Relaxed structures from a DFT study of Rh(cod)Cp adsorbed on Rh(111)

They can include metastable forms and reference structures, such as a clean host or a free molecule. Learned potentials proposed many of the starting structures, and made any amorphous part.

A slab (C13H17Rh101), relaxed in rev-vdW-DF2 with the first 50 atoms held:
131
Lattice="13.4753 0 0 -6.7377 11.67 0 0 0 27.5" pbc="T T F"
Rh 0 1.556 6
Rh 2.695 1.556 6
Rh 5.39 1.556 6
Rh 8.085 1.556 6
Rh 10.78 1.556 6
Rh -1.347 3.89 6
Rh 1.348 3.89 6
Rh 4.043 3.89 6
Rh 6.738 3.89 6
Rh 9.433 3.89 6
Rh -2.695 6.224 6
Rh 0 6.224 6
Rh 2.695 6.224 6
Rh 5.39 6.224 6
Rh 8.085 6.224 6
Rh -4.043 8.558 6
Rh -1.347 8.558 6
Rh 1.348 8.558 6
Rh 4.043 8.558 6
Rh 6.738 8.558 6
Rh -5.39 10.892 6
Rh -2.695 10.892 6
Rh 0 10.892 6
Rh 2.695 10.892 6
Rh 5.39 10.892 6
Rh 1.348 0.778 8.2
Rh 4.043 0.778 8.2
Rh 6.738 0.778 8.2
Rh 9.433 0.778 8.2
Rh 12.128 0.778 8.2
Rh 0 3.112 8.2
Rh 2.695 3.112 8.2
Rh 5.39 3.112 8.2
Rh 8.085 3.112 8.2
Rh 10.78 3.112 8.2
Rh -1.347 5.446 8.2
Rh 1.348 5.446 8.2
Rh 4.043 5.446 8.2
Rh 6.738 5.446 8.2
Rh 9.433 5.446 8.2
Rh -2.695 7.78 8.2
Rh 0 7.78 8.2
Rh 2.695 7.78 8.2
Rh 5.39 7.78 8.2
Rh 8.085 7.78 8.2
Rh -4.043 10.114 8.2
Rh -1.347 10.114 8.2
Rh 1.348 10.114 8.2
Rh 4.043 10.114 8.2
Rh 6.738 10.114 8.2
Rh -0.001 0.001 10.357
Rh 2.694 0.001 10.357
Rh -1.346 2.337 10.357
Rh 1.348 2.343 10.358
Rh 4.042 2.337 10.359
Rh 6.737 2.334 10.36
Rh 9.433 2.334 10.358
Rh -2.692 4.67 10.356
Rh 0 4.68 10.378
Rh 2.694 4.678 10.37
Rh 5.386 4.671 10.358
Rh 8.084 4.669 10.36
Rh -4.039 7.002 10.359
Rh -1.331 6.993 10.378
Rh 1.347 6.999 10.376
Rh 4.035 6.999 10.366
Rh 6.735 7.002 10.359
Rh -5.391 9.337 10.357
Rh -2.687 9.332 10.362
Rh 0.012 9.326 10.374
Rh 2.678 9.326 10.386
Rh 5.383 9.332 10.358
Rh -1.346 11.667 10.359
Rh 1.348 11.666 10.357
Rh 4.041 11.667 10.358
Rh -0.001 1.548 12.529
Rh 2.697 1.551 12.53
Rh 5.389 1.556 12.531
Rh 8.087 1.563 12.53
Rh 10.782 1.557 12.532
Rh 1.347 3.848 12.514
Rh -1.366 3.873 12.528
Rh 4.055 3.88 12.527
Rh 6.74 3.889 12.528
Rh 9.428 3.887 12.529
Rh -2.722 6.211 12.523
Rh 5.404 6.219 12.527
Rh 8.084 6.225 12.53
Rh -4.048 8.56 12.528
Rh -1.384 8.581 12.509
Rh 4.083 8.581 12.515
Rh 6.745 8.559 12.53
Rh -5.388 10.892 12.529
Rh -2.699 10.898 12.529
Rh 0 10.921 12.522
Rh 2.703 10.921 12.53
Rh 5.398 10.899 12.529
Rh 2.713 6.214 12.584
Rh -0.023 6.21 12.667
Rh 1.362 8.588 12.691
C 2.239 6.511 14.668
C -0.127 6.965 14.743
C 2.037 7.976 14.72
C 0.89 5.91 14.796
C 0.594 8.252 14.791
H 0.706 4.856 15.006
H 2.815 8.675 15.03
H 3.123 6.041 15.116
H -1.168 6.853 15.051
H 0.134 9.2 15.068
Rh 1.095 7.095 16.731
H -0.186 4.87 17.434
H 2.342 9.274 17.616
H 2.206 4.878 17.698
H -0.06 9.271 17.745
C 0.243 5.673 18.046
C 1.65 5.666 18.219
C 0.459 8.446 18.245
C 1.878 8.44 18.159
H -1.714 6.38 18.462
H 3.806 7.711 18.668
C -0.743 6.34 18.98
C 2.804 7.731 19.125
C 2.357 6.285 19.415
C -0.32 7.772 19.365
H -1.217 8.367 19.59
H 3.236 5.676 19.67
H -0.902 5.719 19.882
H 2.906 8.309 20.064
H 1.696 6.249 20.294
H 0.283 7.768 20.285

A slab (C13H17Rh101), relaxed in rev-vdW-DF2 with the first 50 atoms held:
131
Lattice="13.4753 0 0 -6.7377 11.67 0 0 0 27.5" pbc="T T F"
Rh 0 1.556 6
Rh 2.695 1.556 6
Rh 5.39 1.556 6
Rh 8.085 1.556 6
Rh 10.78 1.556 6
Rh -1.347 3.89 6
Rh 1.348 3.89 6
Rh 4.043 3.89 6
Rh 6.738 3.89 6
Rh 9.433 3.89 6
Rh -2.695 6.224 6
Rh 0 6.224 6
Rh 2.695 6.224 6
Rh 5.39 6.224 6
Rh 8.085 6.224 6
Rh -4.043 8.558 6
Rh -1.347 8.558 6
Rh 1.348 8.558 6
Rh 4.043 8.558 6
Rh 6.738 8.558 6
Rh -5.39 10.892 6
Rh -2.695 10.892 6
Rh 0 10.892 6
Rh 2.695 10.892 6
Rh 5.39 10.892 6
Rh 1.348 0.778 8.2
Rh 4.043 0.778 8.2
Rh 6.738 0.778 8.2
Rh 9.433 0.778 8.2
Rh 12.128 0.778 8.2
Rh 0 3.112 8.2
Rh 2.695 3.112 8.2
Rh 5.39 3.112 8.2
Rh 8.085 3.112 8.2
Rh 10.78 3.112 8.2
Rh -1.347 5.446 8.2
Rh 1.348 5.446 8.2
Rh 4.043 5.446 8.2
Rh 6.738 5.446 8.2
Rh 9.433 5.446 8.2
Rh -2.695 7.78 8.2
Rh 0 7.78 8.2
Rh 2.695 7.78 8.2
Rh 5.39 7.78 8.2
Rh 8.085 7.78 8.2
Rh -4.043 10.114 8.2
Rh -1.347 10.114 8.2
Rh 1.348 10.114 8.2
Rh 4.043 10.114 8.2
Rh 6.738 10.114 8.2
Rh 0.004 0.001 10.359
Rh 10.776 0 10.358
Rh -1.348 2.333 10.358
Rh 1.349 2.331 10.358
Rh 4.045 2.329 10.358
Rh 6.735 2.329 10.356
Rh 9.431 2.331 10.356
Rh -2.694 4.669 10.356
Rh -0.001 4.669 10.357
Rh 2.694 4.668 10.357
Rh 5.39 4.668 10.36
Rh 8.086 4.668 10.356
Rh -4.041 7.006 10.358
Rh -1.348 7.015 10.374
Rh 1.346 7.006 10.358
Rh 4.043 7.003 10.36
Rh 6.738 7.003 10.36
Rh -5.387 9.338 10.356
Rh -2.689 9.342 10.373
Rh -0.006 9.342 10.374
Rh 2.692 9.338 10.355
Rh 5.39 9.338 10.358
Rh -4.027 11.66 10.386
Rh -1.347 11.659 10.382
Rh 1.332 11.661 10.387
Rh -0.003 1.559 12.53
Rh 2.679 1.576 12.522
Rh 5.393 1.605 12.514
Rh 8.106 1.577 12.524
Rh 10.787 1.559 12.53
Rh -1.346 3.886 12.53
Rh 1.347 3.89 12.529
Rh 4.041 3.899 12.529
Rh 6.744 3.899 12.529
Rh 9.436 3.891 12.529
Rh -2.7 6.206 12.527
Rh 0.007 6.208 12.526
Rh 2.7 6.221 12.529
Rh 5.392 6.225 12.529
Rh 8.085 6.219 12.529
Rh -4.075 8.535 12.517
Rh 1.38 8.537 12.513
Rh 4.051 8.558 12.529
Rh 6.733 8.558 12.53
Rh -5.408 10.893 12.527
Rh 2.715 10.896 12.526
Rh 5.392 10.894 12.53
Rh -1.347 8.523 12.56
Rh -2.719 10.909 12.68
Rh 0.028 10.911 12.679
C -2.55 10.03 14.734
C -0.161 10.022 14.735
C -1.358 9.169 14.815
C -2.088 11.411 14.786
C -0.612 11.407 14.788
H -1.363 8.088 14.988
H -3.551 9.692 15.005
H 0.839 9.677 15.002
H 4.049 0.599 15.086
H 6.73 0.592 15.089
Rh -1.348 10.252 16.755
H -0.259 7.903 17.386
H -2.651 8.083 17.575
H 4.31 0.828 17.723
H 6.696 0.605 17.918
C -0.644 8.715 18.016
C -2.06 8.815 18.138
C -2.053 11.605 18.239
C -0.65 11.481 18.368
H 1.345 9.235 18.543
H -4.052 11.013 18.637
C 0.353 9.246 19.022
C -3.07 10.92 19.127
C -2.76 9.425 19.344
H -3.699 8.883 19.529
C 0.029 10.684 19.472
H 0.959 11.193 19.766
H 0.427 8.568 19.893
H -3.159 11.448 20.095
H -2.143 9.28 20.244
H -0.61 10.678 20.368

A slab (C13H17Rh101), relaxed in rev-vdW-DF2 with the first 50 atoms held:
131
Lattice="13.4753 0 0 -6.7377 11.67 0 0 0 27.5" pbc="T T F"
Rh 0 1.556 6
Rh 2.695 1.556 6
Rh 5.39 1.556 6
Rh 8.085 1.556 6
Rh 10.78 1.556 6
Rh -1.347 3.89 6
Rh 1.348 3.89 6
Rh 4.043 3.89 6
Rh 6.738 3.89 6
Rh 9.433 3.89 6
Rh -2.695 6.224 6
Rh 0 6.224 6
Rh 2.695 6.224 6
Rh 5.39 6.224 6
Rh 8.085 6.224 6
Rh -4.043 8.558 6
Rh -1.347 8.558 6
Rh 1.348 8.558 6
Rh 4.043 8.558 6
Rh 6.738 8.558 6
Rh -5.39 10.892 6
Rh -2.695 10.892 6
Rh 0 10.892 6
Rh 2.695 10.892 6
Rh 5.39 10.892 6
Rh 1.348 0.778 8.2
Rh 4.043 0.778 8.2
Rh 6.738 0.778 8.2
Rh 9.433 0.778 8.2
Rh 12.128 0.778 8.2
Rh 0 3.112 8.2
Rh 2.695 3.112 8.2
Rh 5.39 3.112 8.2
Rh 8.085 3.112 8.2
Rh 10.78 3.112 8.2
Rh -1.347 5.446 8.2
Rh 1.348 5.446 8.2
Rh 4.043 5.446 8.2
Rh 6.738 5.446 8.2
Rh 9.433 5.446 8.2
Rh -2.695 7.78 8.2
Rh 0 7.78 8.2
Rh 2.695 7.78 8.2
Rh 5.39 7.78 8.2
Rh 8.085 7.78 8.2
Rh -4.043 10.114 8.2
Rh -1.347 10.114 8.2
Rh 1.348 10.114 8.2
Rh 4.043 10.114 8.2
Rh 6.738 10.114 8.2
Rh 0 0.001 10.361
Rh 2.695 0 10.359
Rh 8.086 0 10.362
Rh 10.78 0 10.361
Rh -1.347 2.334 10.36
Rh 1.347 2.343 10.374
Rh 4.043 2.333 10.356
Rh 6.738 2.334 10.36
Rh 9.433 2.334 10.363
Rh -2.695 4.668 10.359
Rh 0.002 4.668 10.36
Rh 2.694 4.671 10.366
Rh 5.39 4.669 10.356
Rh 8.085 4.669 10.36
Rh -4.044 7.003 10.359
Rh -1.348 7.003 10.354
Rh 1.352 6.999 10.367
Rh 4.033 6.998 10.377
Rh 6.736 7.002 10.361
Rh -5.391 9.337 10.36
Rh -2.697 9.336 10.359
Rh 0.001 9.335 10.36
Rh 2.695 9.335 10.359
Rh 5.388 9.334 10.36
Rh -1.348 11.669 10.36
Rh -0.003 1.548 12.533
Rh 2.701 1.543 12.529
Rh 5.397 1.55 12.53
Rh 8.089 1.554 12.532
Rh 10.783 1.554 12.533
Rh -1.354 3.885 12.529
Rh 4.065 3.871 12.51
Rh 6.747 3.886 12.53
Rh 9.436 3.889 12.531
Rh -2.694 6.223 12.528
Rh -0.016 6.233 12.514
Rh 5.406 6.227 12.53
Rh 8.091 6.223 12.532
Rh -4.04 8.557 12.532
Rh -1.347 8.558 12.528
Rh 1.348 8.568 12.53
Rh 4.048 8.571 12.53
Rh 6.743 8.559 12.532
Rh -5.387 10.89 12.532
Rh -2.692 10.889 12.532
Rh 0.003 10.889 12.532
Rh 2.698 10.892 12.533
Rh 5.394 10.89 12.532
Rh 1.348 3.883 12.559
Rh 2.701 6.214 12.595
H 2.333 6.561 14.513
H 1.047 4.378 14.584
H 4.746 6.449 14.874
H 3.183 2.692 15.087
C 2.741 5.679 15.103
C 1.959 4.485 15.231
H -1.287 5.76 15.222
H -0.078 8.163 15.32
H 4.675 4.784 15.436
C 4.192 5.768 15.553
C 2.49 3.185 15.802
H 1.632 2.503 15.908
C -0.834 6.197 16.113
C -0.199 7.487 16.167
Rh 1.326 5.845 16.726
C 4.308 6.299 16.99
H 4.346 7.399 16.957
H 4.249 3.527 17.054
C 3.162 3.395 17.171
C -0.806 5.622 17.414
H 5.259 5.969 17.452
C 0.253 7.703 17.49
H -1.239 4.67 17.709
H 3.032 2.489 17.78
C 2.578 4.59 17.916
C 3.127 5.902 17.851
H 0.775 8.583 17.856
C -0.081 6.529 18.258
H 2.974 6.544 18.726
H 2.025 4.34 18.828
H 0.12 6.388 19.318

A slab (C13H17Rh101), relaxed in rev-vdW-DF2 with the first 50 atoms held:
131
Lattice="13.4753 0 0 -6.7377 11.67 0 0 0 27.5" pbc="T T F"
Rh 0 1.556 6
Rh 2.695 1.556 6
Rh 5.39 1.556 6
Rh 8.085 1.556 6
Rh 10.78 1.556 6
Rh -1.347 3.89 6
Rh 1.348 3.89 6
Rh 4.043 3.89 6
Rh 6.738 3.89 6
Rh 9.433 3.89 6
Rh -2.695 6.224 6
Rh 0 6.224 6
Rh 2.695 6.224 6
Rh 5.39 6.224 6
Rh 8.085 6.224 6
Rh -4.043 8.558 6
Rh -1.347 8.558 6
Rh 1.348 8.558 6
Rh 4.043 8.558 6
Rh 6.738 8.558 6
Rh -5.39 10.892 6
Rh -2.695 10.892 6
Rh 0 10.892 6
Rh 2.695 10.892 6
Rh 5.39 10.892 6
Rh 1.348 0.778 8.2
Rh 4.043 0.778 8.2
Rh 6.738 0.778 8.2
Rh 9.433 0.778 8.2
Rh 12.128 0.778 8.2
Rh 0 3.112 8.2
Rh 2.695 3.112 8.2
Rh 5.39 3.112 8.2
Rh 8.085 3.112 8.2
Rh 10.78 3.112 8.2
Rh -1.347 5.446 8.2
Rh 1.348 5.446 8.2
Rh 4.043 5.446 8.2
Rh 6.738 5.446 8.2
Rh 9.433 5.446 8.2
Rh -2.695 7.78 8.2
Rh 0 7.78 8.2
Rh 2.695 7.78 8.2
Rh 5.39 7.78 8.2
Rh 8.085 7.78 8.2
Rh -4.043 10.114 8.2
Rh -1.347 10.114 8.2
Rh 1.348 10.114 8.2
Rh 4.043 10.114 8.2
Rh 6.738 10.114 8.2
Rh 0.002 0.004 10.358
Rh 2.693 0.004 10.358
Rh 5.389 0 10.357
Rh 8.085 0 10.359
Rh 10.781 0 10.356
Rh -1.344 2.34 10.357
Rh 1.348 2.343 10.37
Rh 4.04 2.339 10.357
Rh 6.738 2.336 10.36
Rh 9.433 2.336 10.36
Rh -2.691 4.671 10.358
Rh 0.009 4.674 10.377
Rh 2.687 4.676 10.377
Rh 5.387 4.671 10.357
Rh 8.085 4.67 10.357
Rh -4.04 7.004 10.358
Rh -1.331 6.992 10.388
Rh 1.348 6.994 10.379
Rh 4.025 6.993 10.391
Rh 6.735 7.003 10.357
Rh -5.39 9.337 10.358
Rh -2.694 9.334 10.357
Rh 0.002 9.333 10.355
Rh 2.694 9.333 10.355
Rh 5.389 9.334 10.355
Rh -0.004 1.545 12.527
Rh 2.7 1.547 12.525
Rh 5.395 1.552 12.528
Rh 8.087 1.556 12.529
Rh 10.78 1.55 12.529
Rh -1.385 3.864 12.52
Rh 4.079 3.866 12.515
Rh 6.748 3.889 12.53
Rh 9.426 3.89 12.531
Rh -2.718 6.226 12.529
Rh 5.417 6.229 12.527
Rh 8.087 6.226 12.53
Rh -4.046 8.563 12.529
Rh -1.365 8.58 12.52
Rh 1.35 8.605 12.511
Rh 4.067 8.582 12.523
Rh 6.747 8.563 12.53
Rh -5.388 10.89 12.53
Rh -2.696 10.894 12.529
Rh -0.001 10.899 12.528
Rh 2.701 10.899 12.529
Rh 5.394 10.895 12.529
Rh 1.348 3.868 12.581
Rh -0.039 6.238 12.676
Rh 2.739 6.244 12.684
C 1.364 4.445 14.662
C 0.597 6.729 14.732
C 2.072 6.744 14.737
C 0.177 5.326 14.791
C 2.535 5.35 14.754
H -0.829 4.974 15.017
H 3.542 5.022 15.015
H 1.383 3.44 15.1
H -0.005 7.576 15.064
H 2.657 7.604 15.06
Rh 1.349 5.667 16.718
H -0.769 4.271 17.522
H 3.445 7.115 17.504
H -0.93 6.669 17.657
H 3.617 4.732 17.757
C 0.008 4.789 18.098
C 2.656 6.623 18.087
C 2.762 5.216 18.244
C -0.096 6.2 18.194
H 1.793 8.518 18.494
H 0.86 2.914 18.609
C 1.889 7.548 19.006
C 0.757 3.907 19.074
C 0.482 7.015 19.341
C 2.158 4.452 19.413
H -0.186 7.862 19.556
H 2.819 3.614 19.676
H 2.466 7.745 19.93
H 0.16 3.753 19.994
H 2.122 5.101 20.3
H 0.503 6.402 20.255
